Relaxed structures from a DFT study of SiI2N(C(CH3)(NCH3))(CH3) adsorbed on Ni-terminated δ-Ni2Si(100) (axes b < a < c)

They can include metastable forms and reference structures, such as a clean host or a free molecule. Learned potentials proposed many of the starting structures, and made any amorphous part.

A slab (C4H9I2N2Ni48Si25), relaxed in rev-vdW-DF2 with the first 32 atoms held:
90
Lattice="10.2355 0 0 -0.551 10.2207 0 0 0 25" pbc="T T F"
Ni 0.311 1.679 6
Ni 7.85 4.234 6
Ni 5.154 6.789 6
Ni 2.457 9.344 6
Ni 4.737 0.949 6.646
Ni 2.041 3.504 6.646
Ni 9.58 6.059 6.646
Ni 6.883 8.614 6.646
Si 9.008 0.055 6.872
Si 6.311 2.61 6.872
Si 3.615 5.165 6.872
Si 0.918 7.72 6.872
Si 2.542 1.332 7.232
Si -0.155 3.887 7.232
Si 7.384 6.443 7.232
Si 4.687 8.998 7.232
Ni 8.507 2.226 7.459
Ni 5.81 4.782 7.459
Ni 3.114 7.337 7.459
Ni 0.417 9.892 7.459
Ni 6.777 0.401 8.104
Ni 4.081 2.956 8.104
Ni 1.384 5.511 8.104
Ni 8.923 8.067 8.104
Ni 0.762 2.154 8.508
Ni 8.3 4.709 8.508
Ni 5.604 7.264 8.508
Ni 2.907 9.819 8.508
Ni 9.268 0.329 9.154
Ni 6.571 2.884 9.154
Ni 3.874 5.439 9.154
Ni 1.178 7.994 9.154
Si 4.979 1.223 9.253
Si 7.142 8.871 9.304
Si 2.295 3.785 9.382
Si 9.845 6.322 9.365
Si 8.76 2.49 9.744
Si 6.039 5.031 9.787
Si 3.339 7.581 9.798
Si 0.663 10.144 9.754
Ni 2.767 1.585 9.924
Ni 7.63 6.692 9.943
Ni 4.926 9.251 9.878
Ni 0.09 4.139 9.972
Ni 7.202 0.875 10.541
Ni 1.817 5.946 10.537
Ni 4.453 3.423 10.584
Ni 9.425 8.507 10.571
Ni 0.325 1.675 11.038
Ni 7.906 4.243 11.043
Ni 5.206 6.858 11.027
Ni 2.395 9.352 11.113
Ni 4.706 0.908 11.445
Ni 6.845 8.621 11.544
Ni 2.046 3.431 11.637
Ni 9.546 6.064 11.613
Si 8.968 0.013 11.871
Si 6.285 2.598 11.959
Ni 5.795 4.805 12.211
Ni 3.109 7.263 12.244
Si 0.87 7.662 12.222
Si 4.632 8.979 12.182
Si 2.557 1.288 12.256
Si -0.165 3.863 12.306
Si 3.551 5.027 12.321
Si 7.381 6.475 12.293
Ni 8.493 2.193 12.375
Ni 0.381 9.907 12.503
Ni 6.659 0.43 12.894
Ni 1.352 5.474 12.888
Ni 4.247 2.794 13.004
Ni 8.879 8.118 12.969
Si 8.15 1.497 14.421
N 6.472 0.73 14.902
N 4.679 2.348 14.859
H 6.547 8.93 14.927
H 2.988 3.599 15.005
I 9.515 9.665 14.973
C 5.501 1.588 15.525
C 5.945 9.601 15.55
H 4.918 9.208 15.583
C 3.734 3.15 15.67
H 4.266 3.962 16.191
I 8.669 3.12 16.334
H 3.206 2.527 16.409
H 6.374 9.618 16.564
C 5.462 1.539 17.033
H 4.611 0.93 17.383
H 6.383 1.118 17.444
H 5.343 2.546 17.45

A slab (C4H9I2N2Ni48Si25), relaxed in rev-vdW-DF2 with the first 32 atoms held:
90
Lattice="10.2355 0 0 -0.551 10.2207 0 0 0 25" pbc="T T F"
Ni 0.311 1.679 6
Ni 7.85 4.234 6
Ni 5.154 6.789 6
Ni 2.457 9.344 6
Ni 4.737 0.949 6.646
Ni 2.041 3.504 6.646
Ni 9.58 6.059 6.646
Ni 6.883 8.614 6.646
Si 9.008 0.055 6.872
Si 6.311 2.61 6.872
Si 3.615 5.165 6.872
Si 0.918 7.72 6.872
Si 2.542 1.332 7.232
Si -0.155 3.887 7.232
Si 7.384 6.443 7.232
Si 4.687 8.998 7.232
Ni 8.507 2.226 7.459
Ni 5.81 4.782 7.459
Ni 3.114 7.337 7.459
Ni 0.417 9.892 7.459
Ni 6.777 0.401 8.104
Ni 4.081 2.956 8.104
Ni 1.384 5.511 8.104
Ni 8.923 8.067 8.104
Ni 0.762 2.154 8.508
Ni 8.3 4.709 8.508
Ni 5.604 7.264 8.508
Ni 2.907 9.819 8.508
Ni 9.268 0.329 9.154
Ni 6.571 2.884 9.154
Ni 3.874 5.439 9.154
Ni 1.178 7.994 9.154
Si 4.987 1.22 9.278
Si 7.151 8.878 9.327
Si 2.284 3.787 9.36
Si 9.845 6.326 9.36
Si 8.748 2.476 9.755
Si 6.026 5.035 9.785
Si 3.342 7.573 9.787
Si 0.653 10.128 9.794
Ni 2.768 1.581 9.91
Ni 7.625 6.686 9.93
Ni 4.938 9.258 9.883
Ni 0.075 4.134 9.961
Ni 1.799 5.958 10.54
Ni 9.359 8.493 10.536
Ni 7.246 0.85 10.586
Ni 4.43 3.418 10.574
Ni 7.878 4.25 11.028
Ni 5.21 6.884 11.037
Ni 0.294 1.699 11.058
Ni 2.523 9.365 11.064
Ni 4.75 0.917 11.496
Ni 2.011 3.44 11.6
Ni 9.549 6.035 11.594
Ni 6.858 8.647 11.567
Si 6.255 2.602 11.932
Si 2.578 1.301 12.225
Ni 5.774 4.814 12.19
Ni 3.105 7.272 12.243
Si 4.659 8.981 12.215
Ni 0.426 9.857 12.224
Si 8.428 10.218 12.161
Si -0.186 3.86 12.311
Si 3.523 5.043 12.291
Si 7.37 6.466 12.261
Si 0.867 7.638 12.293
Ni 8.469 2.223 12.374
Ni 1.34 5.461 12.897
Ni 8.897 8.056 12.891
Ni 6.748 0.464 13.041
Ni 4.175 2.886 12.984
Si 7.598 2.066 14.38
H 2.181 2.714 14.865
N 4.277 2.83 14.917
I 5.069 9.487 14.989
N 6.57 3.307 15.127
H 8.149 4.692 15.059
C 2.997 2.516 15.569
C 5.309 3.051 15.681
C 7.301 4.447 15.717
H 2.964 1.446 15.839
H 6.641 5.327 15.751
I 9.199 1.392 16.236
H 2.829 3.121 16.472
H 7.7 4.238 16.724
C 5.208 3.051 17.187
H 4.651 2.167 17.527
H 6.205 3.022 17.64
H 4.677 3.94 17.563

A slab (C4H9I2N2Ni48Si25), relaxed in rev-vdW-DF2 with the first 32 atoms held:
90
Lattice="10.2355 0 0 -0.551 10.2207 0 0 0 25" pbc="T T F"
Ni 0.311 1.679 6
Ni 7.85 4.234 6
Ni 5.154 6.789 6
Ni 2.457 9.344 6
Ni 4.737 0.949 6.646
Ni 2.041 3.504 6.646
Ni 9.58 6.059 6.646
Ni 6.883 8.614 6.646
Si 9.008 0.055 6.872
Si 6.311 2.61 6.872
Si 3.615 5.165 6.872
Si 0.918 7.72 6.872
Si 2.542 1.332 7.232
Si -0.155 3.887 7.232
Si 7.384 6.443 7.232
Si 4.687 8.998 7.232
Ni 8.507 2.226 7.459
Ni 5.81 4.782 7.459
Ni 3.114 7.337 7.459
Ni 0.417 9.892 7.459
Ni 6.777 0.401 8.104
Ni 4.081 2.956 8.104
Ni 1.384 5.511 8.104
Ni 8.923 8.067 8.104
Ni 0.762 2.154 8.508
Ni 8.3 4.709 8.508
Ni 5.604 7.264 8.508
Ni 2.907 9.819 8.508
Ni 9.268 0.329 9.154
Ni 6.571 2.884 9.154
Ni 3.874 5.439 9.154
Ni 1.178 7.994 9.154
Si 5 1.227 9.328
Si 2.3 3.782 9.332
Si 9.84 6.33 9.323
Si 7.151 8.888 9.34
Si 0.643 10.156 9.748
Si 8.732 2.448 9.803
Si 6.049 5.024 9.785
Si 3.346 7.587 9.768
Ni 2.776 1.59 9.896
Ni 0.082 4.132 9.926
Ni 7.633 6.697 9.918
Ni 4.929 9.249 9.888
Ni 4.502 3.388 10.518
Ni 7.174 0.817 10.628
Ni 1.845 5.968 10.604
Ni 9.372 8.594 10.586
Ni 7.891 4.249 11.05
Ni 5.161 6.811 11.043
Ni 2.413 9.386 11.001
Ni 0.352 1.653 11.072
Ni 4.692 0.899 11.549
Ni 9.567 6.006 11.547
Ni 1.995 3.494 11.561
Ni 6.865 8.571 11.566
Si 0.838 7.66 12.058
Si 2.513 1.326 12.199
Ni 8.489 2.184 12.24
Si 6.243 2.496 12.245
Ni 5.785 4.72 12.217
Si 3.55 5.104 12.191
Si 7.371 6.386 12.231
Si 4.681 8.973 12.166
Si -0.166 3.869 12.277
Ni 3.082 7.357 12.323
Si 8.36 10.182 12.295
Ni 0.39 9.871 12.513
Ni 4.038 2.921 12.851
Ni 8.89 7.971 12.887
Ni 1.344 5.497 13.006
Ni 6.683 0.302 13.067
Si 3.041 7.975 14.399
H 5.325 6.639 14.671
H 6.518 7.951 14.781
N 6.239 0.321 14.993
I 1.246 9.784 15.038
H 7.652 1.865 15.154
C 5.611 7.534 15.247
N 4.509 8.516 15.216
H 5.99 2.358 15.539
I 1.905 5.845 15.584
C 6.729 1.545 15.65
C 4.851 9.806 15.672
H 5.824 7.228 16.285
H 6.93 1.387 16.721
C 4.834 0.005 17.001
H 4.495 1.05 17
H 3.449 9.571 17.275
H 5.055 10.129 17.785

A slab (C4H9I2N2Ni48Si25), relaxed in rev-vdW-DF2 with the first 32 atoms held:
90
Lattice="10.2355 0 0 -0.551 10.2207 0 0 0 25" pbc="T T F"
Ni 0.311 1.679 6
Ni 7.85 4.234 6
Ni 5.154 6.789 6
Ni 2.457 9.344 6
Ni 4.737 0.949 6.646
Ni 2.041 3.504 6.646
Ni 9.58 6.059 6.646
Ni 6.883 8.614 6.646
Si 9.008 0.055 6.872
Si 6.311 2.61 6.872
Si 3.615 5.165 6.872
Si 0.918 7.72 6.872
Si 2.542 1.332 7.232
Si -0.155 3.887 7.232
Si 7.384 6.443 7.232
Si 4.687 8.998 7.232
Ni 8.507 2.226 7.459
Ni 5.81 4.782 7.459
Ni 3.114 7.337 7.459
Ni 0.417 9.892 7.459
Ni 6.777 0.401 8.104
Ni 4.081 2.956 8.104
Ni 1.384 5.511 8.104
Ni 8.923 8.067 8.104
Ni 0.762 2.154 8.508
Ni 8.3 4.709 8.508
Ni 5.604 7.264 8.508
Ni 2.907 9.819 8.508
Ni 9.268 0.329 9.154
Ni 6.571 2.884 9.154
Ni 3.874 5.439 9.154
Ni 1.178 7.994 9.154
Si 4.997 1.227 9.323
Si 2.299 3.783 9.336
Si 9.843 6.332 9.341
Si 7.149 8.885 9.329
Si 8.728 2.455 9.799
Si 6.045 5.013 9.786
Si 3.344 7.583 9.769
Si 0.626 10.14 9.788
Ni 2.771 1.586 9.899
Ni 0.087 4.141 9.931
Ni 7.623 6.682 9.914
Ni 4.929 9.249 9.881
Ni 4.502 3.384 10.528
Ni 9.329 8.512 10.535
Ni 7.178 0.817 10.63
Ni 1.839 5.992 10.623
Ni 7.904 4.265 11.048
Ni 5.17 6.806 11.031
Ni 2.457 9.388 10.998
Ni 0.351 1.733 11.053
Ni 4.7 0.919 11.543
Ni 2.014 3.502 11.568
Ni 9.58 6.019 11.573
Ni 6.865 8.569 11.551
Si 4.683 8.983 12.149
Si 2.52 1.319 12.22
Ni 8.486 2.196 12.237
Ni 5.798 4.721 12.216
Si 3.565 5.113 12.183
Si 7.376 6.404 12.233
Si 0.847 7.659 12.183
Ni 0.359 9.876 12.243
Si 6.241 2.491 12.281
Si -0.148 3.885 12.286
Ni 3.103 7.365 12.346
Si 8.343 10.194 12.309
Ni 4.04 2.926 12.871
Ni 8.891 8.011 12.877
Ni 1.381 5.498 13.033
Ni 6.669 0.283 13.068
Si 3.429 8.002 14.405
H 5.346 6.007 14.766
H 7.441 1.894 15.041
N 5.985 10.217 15.007
N 5.042 8.054 15.145
H 6.755 6.846 15.445
I 2.023 5.962 15.548
C 5.658 6.765 15.503
I 2.252 10.002 15.457
C 5.623 9.188 15.727
C 7.04 1.164 15.752
H 6.219 1.64 16.314
H 7.84 0.884 16.454
H 5.363 6.408 16.505
C 5.824 9.154 17.221
H 6.892 9.169 17.493
H 5.363 8.261 17.654
H 5.359 10.039 17.682

A slab (C4H9I2N2Ni48Si25), relaxed in rev-vdW-DF2 with the first 32 atoms held:
90
Lattice="10.2355 0 0 -0.551 10.2207 0 0 0 25" pbc="T T F"
Ni 0.311 1.679 6
Ni 7.85 4.234 6
Ni 5.154 6.789 6
Ni 2.457 9.344 6
Ni 4.737 0.949 6.646
Ni 2.041 3.504 6.646
Ni 9.58 6.059 6.646
Ni 6.883 8.614 6.646
Si 9.008 0.055 6.872
Si 6.311 2.61 6.872
Si 3.615 5.165 6.872
Si 0.918 7.72 6.872
Si 2.542 1.332 7.232
Si -0.155 3.887 7.232
Si 7.384 6.443 7.232
Si 4.687 8.998 7.232
Ni 8.507 2.226 7.459
Ni 5.81 4.782 7.459
Ni 3.114 7.337 7.459
Ni 0.417 9.892 7.459
Ni 6.777 0.401 8.104
Ni 4.081 2.956 8.104
Ni 1.384 5.511 8.104
Ni 8.923 8.067 8.104
Ni 0.762 2.154 8.508
Ni 8.3 4.709 8.508
Ni 5.604 7.264 8.508
Ni 2.907 9.819 8.508
Ni 9.268 0.329 9.154
Ni 6.571 2.884 9.154
Ni 3.874 5.439 9.154
Ni 1.178 7.994 9.154
Si 4.998 1.237 9.333
Si 9.838 6.318 9.341
Si 7.14 8.879 9.317
Si 2.297 3.778 9.361
Si 8.727 2.482 9.77
Si 6.045 5.018 9.778
Si 3.34 7.594 9.777
Si 0.667 10.14 9.77
Ni 2.789 1.583 9.926
Ni 7.617 6.681 9.94
Ni 4.931 9.269 9.899
Ni 0.077 4.129 9.959
Ni 1.816 5.946 10.525
Ni 9.407 8.494 10.542
Ni 7.19 0.896 10.609
Ni 4.48 3.41 10.551
Ni 0.315 1.682 11.012
Ni 5.179 6.872 11.013
Ni 7.875 4.205 11.102
Ni 2.487 9.413 11.075
Ni 6.854 8.583 11.548
Ni 4.791 0.988 11.565
Ni 2.002 3.448 11.597
Ni 9.524 6.039 11.584
Si 8.415 10.206 11.869
Ni 5.75 4.816 12.145
Si 0.851 7.636 12.14
Si 2.533 1.314 12.234
Si 3.503 5.091 12.223
Ni 3.076 7.309 12.222
Si 4.646 8.972 12.2
Si -0.196 3.864 12.291
Si 7.373 6.448 12.297
Ni 8.505 2.156 12.406
Ni 0.41 9.876 12.379
Si 6.276 2.624 12.495
Ni 1.321 5.477 12.884
Ni 6.675 0.261 13.043
Ni 4.004 2.929 12.969
Ni 8.895 8.081 12.951
N 5.54 2.463 14.228
Si 8.57 1.531 14.475
H 3.675 0.573 14.642
C 5.752 1.066 14.579
H 5.707 4.442 14.904
I -0.47 9.59 14.865
N 7.046 0.749 15.111
C 4.575 0.385 15.239
C 5.649 3.432 15.338
H 4.157 9.521 15.332
H 6.553 3.261 15.944
H 6.352 8.998 15.932
H 4.759 3.378 15.987
H 4.402 0.806 16.247
C 6.561 10.03 16.249
I 9.479 2.882 16.445
H 7.565 10.066 16.686
H 6.396 0.111 17.025
